Relaxed point defects in InGaAsP (R3m)

Each is one defect in a periodic cell, named by the atoms that it adds and removes. Nearby atoms may have rearranged, and its site needn't be the most stable one. Unless it was free, the lattice is the bulk crystal's, which may come from another functional.

One interstitial P atom (As12Ga12In12P13, charge -3), loosely relaxed in r2SCAN+rVV10:
49
Lattice="-8.1306 2.3471 -6.7053 -2.0326 -8.2149 -6.7053 -10.1633 1.1736 6.7053" pbc="T T T"
In -10.208 -5.858 -13.367
P -10.163 -5.809 -10.85
Ga -10.144 -3.109 -10.583
As -10.141 -3.472 -7.964
As -8.079 0.031 -7.727
As -4.046 -6.841 -7.614
As -5.909 -3.689 -7.572
As -14.378 -3.576 -7.596
In -12.153 -4.632 -6.819
In -10.162 -1.191 -6.833
In -8.178 -4.613 -6.743
In -6.124 -1.29 -6.691
In -16.377 -4.767 -6.564
In -14.272 -1.193 -6.613
In -3.804 -4.573 -6.162
P -12.229 -4.661 -4.223
P -8.317 -4.648 -4.165
P -10.17 -1.131 -4.246
P -14.152 -1.245 -4.082
P -6.225 -1.191 -4.134
P -12.201 2.275 -4.098
P -16.302 -4.758 -4.045
P -17.932 -1.047 -4.049
P -4.624 -4.977 -3.782
Ga -12.078 -2.352 -3.497
Ga -8.227 -2.307 -3.461
Ga -10.057 1.187 -3.526
Ga -14.182 -5.799 -3.369
Ga -10.249 -5.797 -3.441
Ga -14.122 1.081 -3.399
Ga -6.185 1.16 -3.43
Ga -6.547 -6.026 -3.325
Ga -4.583 -2.667 -3.266
Ga -16.114 -2.384 -3.319
As -12.137 -2.37 -1.069
As -10.065 1.211 -1.101
As -10.193 -5.843 -0.981
As -8.147 -2.356 -1.012
As -6.101 1.198 -0.995
As -4.143 -2.288 -0.907
As -14.217 1.115 -0.939
In -12.061 0.003 -0.075
In -8.098 -0.008 0.028
In -10.154 -3.509 0.139
In -4.034 0.098 0.052
P -12.712 -1.638 2.446
P -11.581 0.219 2.43
P -7.85 0.105 2.56
Ga -9.727 -1.09 3.276

One interstitial P atom (As12Ga12In12P13, charge +2, atomic moments summing to 0.6 μB), loosely relaxed in r2SCAN+rVV10:
49
Lattice="-8.1306 2.3471 -6.7053 -2.0326 -8.2149 -6.7053 -10.1633 1.1736 6.7053" pbc="T T T"
P -10.141 -5.852 -10.829
Ga -10.15 -3.528 -10.1
As -4.056 -7.282 -7.78
As -8.332 0.124 -7.778
As -14.206 -3.643 -7.694
As -10.057 -3.45 -7.677
As -6.04 -3.485 -7.742
In -10.316 -1.114 -6.685
In -4.109 -5.089 -6.605
In -16.248 -4.733 -6.61
In -8.114 -4.68 -6.558
In -20.223 -4.636 -6.636
In -12.088 -4.601 -6.639
In -6.459 -1.008 -6.599
P -14.246 -1.185 -4.21
P -4.073 -4.773 -4.104
P -16.258 -4.704 -4.096
P -12.17 -4.683 -4.109
P -8.111 -4.683 -4.053
P -18.301 -1.162 -4.094
P -10.196 -1.153 -4.15
P -6.173 -1.134 -4.097
P -12.197 2.306 -4.147
Ga -4.085 -2.355 -3.673
Ga -14.198 -5.865 -3.493
Ga -16.247 -2.338 -3.505
Ga -12.223 -2.324 -3.495
Ga -14.226 1.136 -3.494
Ga -10.146 1.183 -3.483
Ga -10.145 -5.858 -3.416
Ga -6.103 -5.927 -3.415
Ga -8.183 -2.323 -3.413
Ga -6.102 1.196 -3.39
As -4.2 -2.429 -1.162
As -9.919 1.308 -1.068
As -10.099 -5.832 -0.984
As -12.268 -2.307 -1.031
As -8.22 -2.27 -0.986
As -14.219 1.087 -1.03
As -5.974 1.235 -0.968
P -14.276 -1.198 -0.288
In -6.222 -3.598 -0.067
In -4.084 -0.169 0.022
In -11.86 0.184 0.013
In -10.188 -3.492 0.097
In -7.984 0.045 0.067
P -12.168 0.019 2.509
P -8.108 0.018 2.596
Ga -10.149 -1.143 3.212

One interstitial P atom (As12Ga12In12P13, charge -2, atomic moments summing to 0.6 μB), loosely relaxed in r2SCAN+rVV10:
49
Lattice="-8.1306 2.3471 -6.7053 -2.0326 -8.2149 -6.7053 -10.1633 1.1736 6.7053" pbc="T T T"
P -10.135 -5.707 -10.855
Ga -10.206 -3.063 -10.26
As -10.164 -3.455 -7.796
As -8.092 0.052 -7.726
As -4.051 -6.861 -7.624
As -14.334 -3.559 -7.638
As -6.033 -3.579 -7.637
In -12.192 -4.66 -6.75
In -2.06 -8.173 -6.671
In -8.169 -4.654 -6.703
In -6.127 -1.215 -6.659
In -10.143 -1.147 -6.742
In -16.327 -4.758 -6.599
In -14.255 -1.194 -6.609
In -3.968 -4.49 -6.353
P -12.203 -4.693 -4.186
P -10.17 -1.113 -4.189
P -16.27 -4.762 -4.073
P -8.264 -4.668 -4.145
P -14.175 -1.267 -4.084
P -6.237 -1.176 -4.111
P -18.047 -1.114 -4.078
P -12.2 2.234 -4.121
P -4.532 -5.002 -3.926
Ga -12.096 -2.376 -3.48
Ga -10.032 1.244 -3.528
Ga -6.458 -6.076 -3.364
Ga -14.172 -5.831 -3.364
Ga -10.206 -5.835 -3.439
Ga -16.163 -2.4 -3.381
Ga -8.228 -2.314 -3.447
Ga -14.13 1.052 -3.396
Ga -6.165 1.206 -3.436
Ga -4.581 -2.679 -3.277
As -12.138 -2.368 -1.053
As -10.03 1.229 -1.105
As -10.163 -5.857 -0.99
As -8.129 -2.356 -1.002
As -6.092 1.194 -0.999
As -4.125 -2.321 -0.925
As -14.197 1.111 -0.941
In -12.029 0.022 -0.103
In -8.087 -0.012 0.038
In -4.035 0.068 0.028
In -10.136 -3.517 0.094
P -12.754 -1.647 2.369
P -11.585 0.194 2.409
P -7.863 0.052 2.568
Ga -9.773 -1.128 3.266

One interstitial As atom (As13Ga12In12P12, charge +1), loosely relaxed in r2SCAN+rVV10:
49
Lattice="-8.1306 2.3471 -6.7053 -2.0326 -8.2149 -6.7053 -10.1633 1.1736 6.7053" pbc="T T T"
P -10.121 -5.812 -10.829
Ga -10.18 -3.43 -10.125
As -6.081 -3.518 -7.757
As -3.989 -7.033 -7.69
As -14.195 -3.626 -7.729
As -10.144 -3.457 -7.696
As -8.173 0.051 -7.726
In -14.241 -1.272 -6.767
In -6.169 -1.171 -6.76
In -20.24 -4.672 -6.66
In -16.24 -4.729 -6.666
In -12.125 -4.689 -6.652
In -8.116 -4.667 -6.706
In -4.096 -4.702 -6.686
In -10.196 -1.148 -6.595
P -4.317 -4.999 -4.177
P -8.146 -4.704 -4.153
P -14.224 -1.223 -4.191
P -6.395 -1.125 -4.22
P -12.17 2.194 -4.169
P -16.235 -4.716 -4.132
P -12.098 -4.574 -4.112
P -18.258 -1.116 -4.137
P -10.221 -1.127 -4.071
Ga -4.825 -2.727 -3.727
Ga -16.269 -2.361 -3.488
Ga -6.257 -6.104 -3.449
Ga -10.123 -5.84 -3.428
Ga -14.11 -5.644 -3.384
Ga -8.282 -2.373 -3.43
Ga -12.207 -2.279 -3.368
Ga -14.135 1.069 -3.434
Ga -10.08 1.218 -3.414
Ga -6.076 1.206 -3.421
As -2.575 -2.525 -3.169
As -4.029 -2.284 -1.126
As -10.099 -5.85 -1
As -8.102 -2.34 -1.01
As -14.226 1.136 -0.983
As -10.103 1.192 -0.987
As -6.07 1.193 -1.008
As -12.198 -2.322 -0.914
In -10.136 -3.511 0.033
In -8.078 -0.003 0.025
In -4.025 0.051 -0.006
In -12.158 0.047 0.05
P -11.623 0.366 2.52
P -7.885 0.032 2.559
Ga -9.81 -1.102 3.263

One interstitial As atom (As13Ga12In12P12, charge +3), relaxed in r2SCAN+rVV10:
49
Lattice="-8.1306 2.3471 -6.7053 -2.0326 -8.2149 -6.7053 -10.1633 1.1736 6.7053" pbc="T T T"
P -10.141 -5.848 -10.828
Ga -10.143 -3.526 -10.113
As -4.04 -7.35 -7.815
As -8.379 0.178 -7.811
As -14.205 -3.655 -7.71
As -10.038 -3.453 -7.69
As -6.039 -3.483 -7.724
In -10.305 -1.123 -6.686
In -4.153 -5.175 -6.624
In -16.233 -4.725 -6.589
In -20.187 -4.609 -6.618
In -12.08 -4.602 -6.647
In -6.549 -1.005 -6.621
In -8.117 -4.686 -6.545
P -14.25 -1.186 -4.241
P -10.209 -1.165 -4.152
P -12.207 2.299 -4.15
P -4.075 -4.783 -4.115
P -16.249 -4.696 -4.079
P -12.16 -4.677 -4.118
P -18.289 -1.157 -4.075
P -6.175 -1.133 -4.112
P -8.106 -4.679 -4.049
Ga -4.096 -2.365 -3.59
Ga -14.187 -5.862 -3.521
Ga -16.222 -2.325 -3.508
Ga -12.25 -2.319 -3.51
Ga -14.232 1.114 -3.512
Ga -10.151 1.175 -3.531
Ga -10.136 -5.852 -3.426
Ga -6.105 -5.939 -3.426
Ga -8.19 -2.316 -3.423
Ga -6.101 1.202 -3.409
As -4.197 -2.426 -1.128
As -9.894 1.324 -1.122
As -10.067 -5.812 -0.992
As -12.29 -2.338 -1.02
As -8.227 -2.265 -1
As -14.255 1.081 -1.022
As -5.976 1.249 -0.987
In -6.236 -3.607 -0.094
As -14.244 -1.187 0.041
In -4.097 -0.153 0.02
In -11.812 0.214 -0.008
In -10.168 -3.482 0.12
In -7.988 0.051 0.058
P -12.17 0.018 2.492
P -8.099 0.023 2.587
Ga -10.14 -1.135 3.188

One interstitial As atom (As13Ga12In12P12, charge -1), loosely relaxed in r2SCAN+rVV10:
49
Lattice="-8.1306 2.3471 -6.7053 -2.0326 -8.2149 -6.7053 -10.1633 1.1736 6.7053" pbc="T T T"
P -9.264 -5.245 -11.114
Ga -10.039 -3.321 -10.068
As -8.123 -0.056 -7.849
As -4.116 -7.025 -7.716
As -14.261 -3.484 -7.718
As -6.073 -3.496 -7.721
As -10.189 -3.444 -7.657
In -16.286 -4.677 -6.688
In -12.232 -4.665 -6.703
In -8.129 -4.653 -6.734
In -14.215 -1.14 -6.675
In -6.125 -1.142 -6.662
In -4.072 -4.699 -6.646
In -10.142 -1.089 -6.584
As -8.572 1.04 -4.423
P -12.145 -4.758 -4.161
P -16.006 -4.656 -4.16
P -8.056 -4.602 -4.196
P -18.179 -1.065 -4.193
P -4.04 -4.706 -4.11
P -10.34 -1.338 -4.062
P -14.221 -1.145 -4.135
P -6.043 -1.099 -4.116
P -12.392 2.394 -4.147
Ga -14.114 -5.914 -3.452
Ga -10.037 -5.805 -3.524
Ga -16.204 -2.299 -3.457
Ga -14.349 1.208 -3.457
Ga -6.09 -5.824 -3.44
Ga -12.293 -2.481 -3.417
Ga -4.067 -2.345 -3.44
Ga -8.138 -2.244 -3.441
Ga -5.829 1.312 -3.439
Ga -10.63 1.028 -3.347
As -10.18 -5.925 -1.122
As -12.21 -2.369 -0.982
As -8.148 -2.383 -1.017
As -4.049 -2.336 -0.992
As -14.265 1.189 -1.019
As -10.282 1.188 -0.966
As -6.144 1.214 -1.046
In -0.076 -0.07 -0.098
In -8.196 -0.008 -0.098
In -10.185 -3.619 -0.016
In -4.136 0.017 0.012
In -12.276 -0.018 0.063
P -8.141 0.073 2.456
P -12.2 -0.032 2.586
Ga -10.089 -1.125 3.158

One interstitial As atom (As13Ga12In12P12, charge -3), loosely relaxed in r2SCAN+rVV10:
49
Lattice="-8.1306 2.3471 -6.7053 -2.0326 -8.2149 -6.7053 -10.1633 1.1736 6.7053" pbc="T T T"
P -10.158 -5.856 -10.851
Ga -10.147 -3.212 -10.62
As -10.156 -3.5 -7.975
As -8.087 0.011 -7.723
As -4.046 -6.889 -7.602
As -5.932 -3.672 -7.581
As -14.368 -3.577 -7.6
In -10.178 -1.212 -6.856
In -12.159 -4.67 -6.822
In -8.188 -4.608 -6.738
In -6.123 -1.284 -6.682
In -8.161 2.331 -6.661
In -16.371 -4.757 -6.567
In -14.287 -1.198 -6.605
In -3.839 -4.622 -6.214
P -10.17 -1.136 -4.267
P -12.205 -4.634 -4.227
P -8.31 -4.645 -4.162
P -14.148 -1.236 -4.079
P -6.242 -1.181 -4.131
P -12.186 2.278 -4.095
P -16.295 -4.741 -4.046
P -17.943 -1.034 -4.042
P -4.611 -4.955 -3.807
Ga -12.066 -2.34 -3.506
Ga -8.236 -2.306 -3.457
Ga -10.06 1.167 -3.517
Ga -10.241 -5.795 -3.439
Ga -14.104 1.084 -3.392
Ga -6.166 1.158 -3.419
Ga -6.529 -6.015 -3.33
Ga -14.169 -5.729 -3.348
Ga -4.604 -2.638 -3.267
Ga -16.123 -2.361 -3.328
As -12.153 -2.377 -1.084
As -10.111 1.166 -1.095
As -10.197 -5.839 -0.976
As -8.16 -2.358 -1.008
As -6.112 1.199 -0.987
As -4.16 -2.299 -0.905
As -14.224 1.121 -0.931
In -12.115 -0.032 -0.011
In -8.116 -0.008 0.032
In -10.177 -3.502 0.148
In -4.055 0.083 0.058
As -12.653 -1.609 2.421
P -11.452 0.387 2.446
P -7.823 0.106 2.562
Ga -9.703 -1.073 3.295

One interstitial As atom (As13Ga12In12P12, charge +2, atomic moments summing to 0.6 μB), loosely relaxed in r2SCAN+rVV10:
49
Lattice="-8.1306 2.3471 -6.7053 -2.0326 -8.2149 -6.7053 -10.1633 1.1736 6.7053" pbc="T T T"
P -10.134 -5.847 -10.831
Ga -10.154 -3.524 -10.104
As -4.047 -7.323 -7.798
As -8.363 0.154 -7.794
As -14.207 -3.626 -7.694
As -6.105 -3.522 -7.721
As -10.073 -3.437 -7.681
In -10.321 -1.106 -6.679
In -4.128 -5.131 -6.639
In -16.243 -4.699 -6.593
In -8.165 -4.707 -6.556
In -20.206 -4.623 -6.628
In -12.099 -4.591 -6.637
In -6.504 -1.004 -6.629
P -14.244 -1.186 -4.184
P -4.076 -4.785 -4.123
P -16.255 -4.699 -4.085
P -12.17 -4.684 -4.111
P -8.117 -4.687 -4.054
P -18.297 -1.162 -4.084
P -10.194 -1.15 -4.146
P -6.184 -1.13 -4.114
P -12.193 2.306 -4.144
Ga -4.087 -2.357 -3.69
Ga -14.195 -5.875 -3.509
Ga -16.249 -2.338 -3.478
Ga -12.217 -2.327 -3.483
Ga -14.224 1.14 -3.485
Ga -10.138 1.188 -3.492
Ga -10.146 -5.859 -3.418
Ga -6.104 -5.925 -3.417
Ga -8.182 -2.324 -3.414
Ga -6.101 1.192 -3.392
As -4.199 -2.428 -1.173
As -9.884 1.327 -1.081
As -10.094 -5.829 -0.987
As -12.212 -2.35 -1.025
As -8.203 -2.281 -0.987
As -14.226 1.157 -1.027
As -5.972 1.217 -0.969
As -14.268 -1.192 -0.166
In -6.203 -3.589 -0.047
In -4.081 -0.176 0.026
In -11.834 0.197 -0.04
In -10.154 -3.502 0.113
In -7.98 0.028 0.07
P -12.164 0.02 2.472
P -8.108 0.017 2.595
Ga -10.155 -1.138 3.198

One interstitial As atom (As13Ga12In12P12, charge -2, atomic moments summing to 0.6 μB), loosely relaxed in r2SCAN+rVV10:
49
Lattice="-8.1306 2.3471 -6.7053 -2.0326 -8.2149 -6.7053 -10.1633 1.1736 6.7053" pbc="T T T"
P -10.132 -5.754 -10.86
Ga -10.197 -3.198 -10.262
As -10.172 -3.495 -7.791
As -8.103 0.037 -7.727
As -4.059 -6.895 -7.619
As -14.323 -3.563 -7.64
As -6.047 -3.576 -7.642
In -10.161 -1.169 -6.771
In -2.051 -8.189 -6.68
In -12.199 -4.699 -6.746
In -8.167 -4.659 -6.687
In -6.131 -1.217 -6.656
In -16.324 -4.748 -6.599
In -14.28 -1.204 -6.598
In -3.989 -4.538 -6.395
P -12.176 -4.664 -4.186
P -10.169 -1.117 -4.213
P -16.267 -4.745 -4.071
P -8.248 -4.665 -4.135
P -14.174 -1.259 -4.078
P -6.258 -1.167 -4.111
P -18.067 -1.104 -4.073
P -12.183 2.241 -4.121
P -4.498 -4.982 -3.936
Ga -12.082 -2.359 -3.492
Ga -10.035 1.223 -3.522
Ga -6.427 -6.061 -3.369
Ga -14.158 -5.76 -3.352
Ga -10.194 -5.834 -3.439
Ga -16.174 -2.377 -3.387
Ga -8.24 -2.312 -3.443
Ga -14.112 1.061 -3.398
Ga -6.149 1.201 -3.423
Ga -4.605 -2.647 -3.27
As -12.153 -2.372 -1.07
As -10.07 1.19 -1.106
As -10.165 -5.853 -0.989
As -8.144 -2.355 -0.996
As -6.102 1.193 -0.99
As -4.149 -2.337 -0.917
As -14.215 1.123 -0.943
In -12.086 0.002 -0.064
In -8.105 -0.008 0.041
In -4.053 0.049 0.03
In -10.158 -3.511 0.098
As -12.704 -1.608 2.355
P -11.462 0.362 2.406
P -7.84 0.054 2.568
Ga -9.764 -1.107 3.276

One interstitial Ga atom (As12Ga13In12P12, charge +3), relaxed in r2SCAN+rVV10:
49
Lattice="-8.1306 2.3471 -6.7053 -2.0326 -8.2149 -6.7053 -10.1633 1.1736 6.7053" pbc="T T T"
P -10.18 -5.876 -10.839
Ga -10.145 -3.532 -10.164
As -4.089 -7.009 -7.724
As -10.148 -3.61 -7.743
As -14.159 -3.485 -7.716
As -6.104 -3.518 -7.717
As -8.121 -0.036 -7.727
In -12.192 -4.731 -6.68
In -16.208 -4.621 -6.681
In -8.11 -4.685 -6.638
In -20.21 -4.626 -6.641
In -4.056 -4.584 -6.628
In -10.172 -1.352 -6.622
In -14.319 -1.218 -6.583
In -6.001 -1.21 -6.628
P -16.288 -4.656 -4.151
P -12.173 -4.679 -4.152
P -18.28 -1.21 -4.152
P -8.134 -4.697 -4.122
P -4.07 -4.738 -4.125
P -14.215 -1.163 -4.081
P -10.165 -1.176 -4.108
P -6.142 -1.149 -4.125
P -12.203 2.348 -4.105
Ga -10.162 -5.864 -3.46
Ga -14.236 -5.739 -3.524
Ga -4.175 -2.405 -3.506
Ga -10.171 1.172 -3.454
Ga -6.101 1.202 -3.457
Ga -6.119 -5.866 -3.438
Ga -8.141 -2.366 -3.44
Ga -16.244 -2.332 -3.442
Ga -12.186 -2.347 -3.442
Ga -14.228 1.185 -3.44
Ga -2.042 -1.173 -1.683
As -10.109 -5.837 -1.041
As -12.15 -2.416 -1.001
As -4.073 -2.356 -1.014
As -8.074 -2.303 -1.013
As -10.187 1.161 -1.017
As -6.163 1.228 -1.036
As -14.261 1.251 -0.999
In -12.245 -0.029 -0.114
In -10.079 -3.513 0.023
In -8.161 0.024 0.026
In -4.22 0.075 0.085
P -12.208 -0.001 2.579
P -8.109 0.017 2.554
Ga -10.061 -1.237 3.18

One interstitial Ga atom (As12Ga13In12P12, charge +1), relaxed in r2SCAN+rVV10:
49
Lattice="-8.1306 2.3471 -6.7053 -2.0326 -8.2149 -6.7053 -10.1633 1.1736 6.7053" pbc="T T T"
P -10.182 -5.879 -10.926
Ga -10.148 -3.533 -10.219
As -4.08 -7.053 -7.774
As -14.227 -3.488 -7.754
As -10.153 -3.55 -7.782
As -8.151 -0.006 -7.774
As -6.106 -3.523 -7.699
In -10.186 -1.206 -6.791
In -16.277 -4.653 -6.712
In -12.191 -4.697 -6.746
In -8.14 -4.702 -6.703
In -14.227 -1.167 -6.445
P -16.262 -4.682 -4.177
P -12.202 -4.673 -4.199
P -8.162 -4.711 -4.174
P -4.045 -4.703 -4.206
P -18.281 -1.181 -4.174
P -10.268 -1.151 -4.24
P -6.095 -1.152 -4.206
P -12.229 2.244 -4.237
P -14.263 -1.194 -3.977
Ga -6.098 -6.032 -3.558
Ga -8.271 -2.264 -3.558
Ga -3.876 -2.238 -3.619
Ga -10.192 -5.88 -3.5
Ga -14.208 -5.814 -3.495
Ga -10.154 1.178 -3.522
Ga -6.104 1.192 -3.511
Ga -16.312 -2.378 -3.408
Ga -12.2 -2.375 -3.432
Ga -14.258 1.185 -3.433
Ga -6.059 -3.497 -2.57
As -10.182 -5.882 -1.067
As -4.094 -2.363 -1.106
As -10.152 1.181 -1.101
As -6.114 1.195 -1.075
As -12.15 -2.363 -1.013
As -8.107 -2.357 -1.047
As -14.217 1.219 -1.014
In -12.172 0.011 -0.08
In -4.1 -0.004 -0.084
In -10.135 -3.561 -0.005
In -14.216 -3.535 -0.047
In -16.269 0.023 -0.048
In -8.13 0.012 -0.038
P -8.118 -0.013 2.509
P -12.055 0.082 2.458
Ga -10.11 -1.182 3.209
In -10.183 1.163 6.657

One interstitial Ga atom (As12Ga13In12P12, charge +2, atomic moments summing to 0.6 μB), relaxed in r2SCAN+rVV10:
49
Lattice="-8.1306 2.3471 -6.7053 -2.0326 -8.2149 -6.7053 -10.1633 1.1736 6.7053" pbc="T T T"
P -10.152 -5.859 -10.832
Ga -10.145 -3.515 -10.16
As -4.062 -6.997 -7.711
As -10.152 -3.569 -7.735
As -14.19 -3.512 -7.71
As -6.119 -3.529 -7.716
As -8.095 -0.022 -7.714
In -16.229 -4.658 -6.685
In -12.189 -4.717 -6.693
In -8.13 -4.691 -6.649
In -20.217 -4.634 -6.634
In -4.065 -4.602 -6.637
In -10.171 -1.301 -6.614
In -14.331 -1.228 -6.602
In -6.019 -1.213 -6.637
P -16.271 -4.664 -4.154
P -12.17 -4.669 -4.164
P -18.278 -1.195 -4.154
P -8.133 -4.695 -4.125
P -4.08 -4.736 -4.125
P -14.226 -1.167 -4.093
P -10.166 -1.171 -4.101
P -6.143 -1.158 -4.125
P -12.196 2.346 -4.098
Ga -10.162 -5.863 -3.46
Ga -14.215 -5.764 -3.52
Ga -4.162 -2.399 -3.496
Ga -10.149 1.183 -3.453
Ga -6.085 1.194 -3.453
Ga -6.12 -5.873 -3.43
Ga -8.145 -2.36 -3.433
Ga -16.251 -2.338 -3.441
Ga -12.194 -2.344 -3.442
Ga -14.227 1.18 -3.441
Ga -2.058 -1.186 -1.7
As -10.116 -5.842 -1.036
As -12.175 -2.39 -1.009
As -4.111 -2.37 -0.984
As -8.112 -2.319 -1.008
As -14.254 1.22 -1.008
As -10.166 1.171 -1.026
As -6.132 1.209 -1.028
In -12.215 -0.01 -0.079
In -10.126 -3.513 0.019
In -8.145 0.017 0.011
In -4.176 0.062 0.094
P -12.201 0 2.548
P -8.097 0.016 2.54
Ga -10.068 -1.21 3.181

One interstitial In atom (As12Ga12In13P12, charge +3), loosely relaxed in r2SCAN+rVV10:
49
Lattice="-8.1306 2.3471 -6.7053 -2.0326 -8.2149 -6.7053 -10.1633 1.1736 6.7053" pbc="T T T"
P -10.182 -5.877 -10.848
Ga -10.146 -3.54 -10.162
As -4.097 -6.892 -7.701
As -10.144 -3.604 -7.743
As -14.18 -3.501 -7.713
As -6.114 -3.529 -7.706
As -8.021 -0.098 -7.703
In -12.194 -4.715 -6.689
In -16.224 -4.643 -6.687
In -8.12 -4.695 -6.632
In -20.195 -4.617 -6.643
In -10.158 -1.352 -6.614
In -14.376 -1.25 -6.564
P -16.302 -4.653 -4.16
P -12.176 -4.68 -4.166
P -18.282 -1.226 -4.159
P -8.139 -4.699 -4.122
P -4.074 -4.736 -4.099
P -14.226 -1.169 -4.073
P -10.168 -1.182 -4.103
P -6.143 -1.154 -4.101
P -12.209 2.349 -4.101
Ga -10.168 -5.866 -3.469
Ga -14.246 -5.72 -3.537
Ga -12.192 -2.358 -3.452
Ga -4.185 -2.41 -3.471
Ga -14.24 1.187 -3.45
Ga -10.172 1.171 -3.469
Ga -6.106 1.204 -3.456
Ga -6.128 -5.87 -3.432
Ga -8.149 -2.372 -3.434
Ga -16.247 -2.336 -3.432
In -2.012 -1.156 -1.674
As -10.106 -5.836 -1.053
As -12.148 -2.395 -1.017
As -4.143 -2.395 -0.956
As -8.098 -2.311 -1.011
As -14.246 1.24 -1.016
As -10.147 1.186 -1.041
As -6.16 1.225 -1.037
In -12.198 -0.001 -0.172
In -10.104 -3.516 0.019
In -8.152 0.015 0.016
In -14.207 -3.333 0.119
In -16.093 -0.071 0.116
In -4.218 0.091 0.094
P -12.217 -0.007 2.483
P -8.113 0.016 2.54
Ga -10.05 -1.258 3.169

One interstitial In atom (As12Ga12In13P12, charge +1), relaxed in r2SCAN+rVV10:
49
Lattice="-8.1306 2.3471 -6.7053 -2.0326 -8.2149 -6.7053 -10.1633 1.1736 6.7053" pbc="T T T"
P -10.184 -5.883 -10.936
Ga -10.156 -3.542 -10.217
As -4.077 -7.041 -7.772
As -10.15 -3.556 -7.781
As -8.14 -0.009 -7.772
As -14.219 -3.5 -7.744
As -6.116 -3.534 -7.691
In -10.181 -1.209 -6.809
In -16.278 -4.655 -6.705
In -12.181 -4.699 -6.733
In -8.144 -4.704 -6.684
In -14.201 -1.153 -6.407
P -10.35 -1.128 -4.267
P -12.254 2.169 -4.266
P -16.267 -4.689 -4.17
P -12.198 -4.658 -4.189
P -8.174 -4.715 -4.163
P -4.054 -4.727 -4.202
P -18.293 -1.183 -4.169
P -6.119 -1.148 -4.204
P -14.305 -1.219 -3.933
Ga -6.083 -6.154 -3.562
Ga -8.375 -2.184 -3.565
Ga -3.752 -2.166 -3.648
Ga -10.195 -5.883 -3.492
Ga -14.194 -5.788 -3.49
Ga -10.155 1.182 -3.539
Ga -6.111 1.189 -3.512
Ga -16.343 -2.393 -3.398
Ga -12.238 -2.373 -3.416
Ga -14.274 1.149 -3.417
In -6.06 -3.494 -2.659
As -10.181 -5.883 -1.061
As -4.071 -2.347 -1.111
As -10.137 1.193 -1.121
As -6.124 1.2 -1.076
As -12.152 -2.359 -0.998
As -8.114 -2.346 -1.039
As -14.215 1.211 -0.999
In -12.146 0.025 -0.094
In -4.103 0.007 -0.102
In -10.135 -3.566 0.001
In -14.217 -3.53 -0.037
In -16.268 0.012 -0.041
In -8.133 0.019 -0.028
P -11.939 0.144 2.429
P -8.1 -0.016 2.516
Ga -10.072 -1.186 3.216
In -10.186 1.161 6.65

One interstitial In atom (As12Ga12In13P12, charge +2, atomic moments summing to 0.6 μB), relaxed in r2SCAN+rVV10:
49
Lattice="-8.1306 2.3471 -6.7053 -2.0326 -8.2149 -6.7053 -10.1633 1.1736 6.7053" pbc="T T T"
P -10.17 -5.869 -10.924
Ga -10.135 -3.538 -10.199
As -4.074 -7.06 -7.771
As -10.145 -3.56 -7.773
As -8.152 0.004 -7.771
As -14.214 -3.525 -7.748
As -6.086 -3.514 -7.716
In -10.167 -1.22 -6.799
In -16.289 -4.662 -6.709
In -12.161 -4.712 -6.725
In -8.107 -4.685 -6.72
In -14.231 -1.17 -6.429
P -10.315 -1.115 -4.256
P -12.224 2.186 -4.254
P -16.261 -4.687 -4.179
P -12.197 -4.671 -4.189
P -8.162 -4.716 -4.187
P -4.042 -4.717 -4.212
P -18.288 -1.179 -4.178
P -6.108 -1.14 -4.211
P -14.276 -1.201 -3.968
Ga -6.091 -6.129 -3.568
Ga -8.354 -2.215 -3.574
Ga -3.814 -2.2 -3.627
Ga -10.195 -5.882 -3.482
Ga -14.208 -5.805 -3.489
Ga -10.132 1.194 -3.505
Ga -6.101 1.211 -3.496
Ga -16.33 -2.387 -3.424
Ga -12.216 -2.379 -3.424
Ga -14.271 1.175 -3.425
In -6.076 -3.507 -2.618
As -10.179 -5.881 -1.062
As -4.071 -2.352 -1.098
As -10.163 1.177 -1.091
As -6.122 1.204 -1.07
As -12.157 -2.365 -1.01
As -8.13 -2.33 -1.046
As -14.224 1.212 -1.011
In -14.218 -3.542 -0.057
In -16.277 0.021 -0.057
In -12.185 0.004 -0.085
In -4.107 0.016 -0.093
In -10.147 -3.568 -0.004
In -8.132 0.041 -0.021
P -12.015 0.102 2.446
P -8.114 -0.007 2.516
Ga -10.098 -1.189 3.217
In -10.178 1.166 6.663

P in place of one Ga atom (As12Ga11In12P13, charge +1, atomic moments summing to 0.5 μB), loosely relaxed in r2SCAN+rVV10:
48
Lattice="-8.1306 2.3471 -6.7053 -2.0326 -8.2149 -6.7053 -10.1633 1.1736 6.7053" pbc="T T T"
P -10.164 -5.871 -10.919
Ga -10.152 -3.543 -10.174
As -4.11 -7.034 -7.743
As -14.181 -3.522 -7.693
As -10.135 -3.548 -7.726
As -6.094 -3.523 -7.732
As -8.142 -0.048 -7.743
In -16.24 -4.704 -6.766
In -12.152 -4.738 -6.697
In -8.104 -4.684 -6.652
In -4.077 -4.702 -6.695
In -14.209 -1.168 -6.703
In -10.182 -1.204 -6.705
In -6.108 -1.187 -6.695
P -16.282 -4.676 -4.207
P -4.034 -4.694 -4.158
P -18.288 -1.203 -4.204
P -14.22 -1.174 -4.165
P -10.145 -1.181 -4.162
P -6.086 -1.149 -4.158
P -12.196 2.361 -4.158
P -12.209 -4.773 -4.121
P -8.022 -4.637 -4.101
Ga -14.296 -5.906 -3.459
P -10.215 -5.897 -3.488
Ga -4.073 -2.35 -3.46
Ga -16.251 -2.343 -3.466
Ga -10.16 1.174 -3.493
Ga -6.109 1.193 -3.471
Ga -6.022 -5.869 -3.425
Ga -12.164 -2.327 -3.436
Ga -8.093 -2.287 -3.423
Ga -14.197 1.183 -3.434
As -10.191 -5.888 -1.146
As -10.179 1.16 -1.056
As -12.212 -2.356 -1.019
As -8.103 -2.313 -0.986
As -4.054 -2.342 -1.028
As -14.241 1.156 -1.018
As -6.106 1.204 -1.023
In -10.156 -3.506 -0.058
In -0.062 -0.04 -0.067
In -12.197 -0.006 -0.008
In -4.1 -0.005 0.002
In -8.143 0.053 0.008
P -12.222 -0.017 2.53
P -8.201 0.028 2.585
Ga -10.23 -1.213 3.246
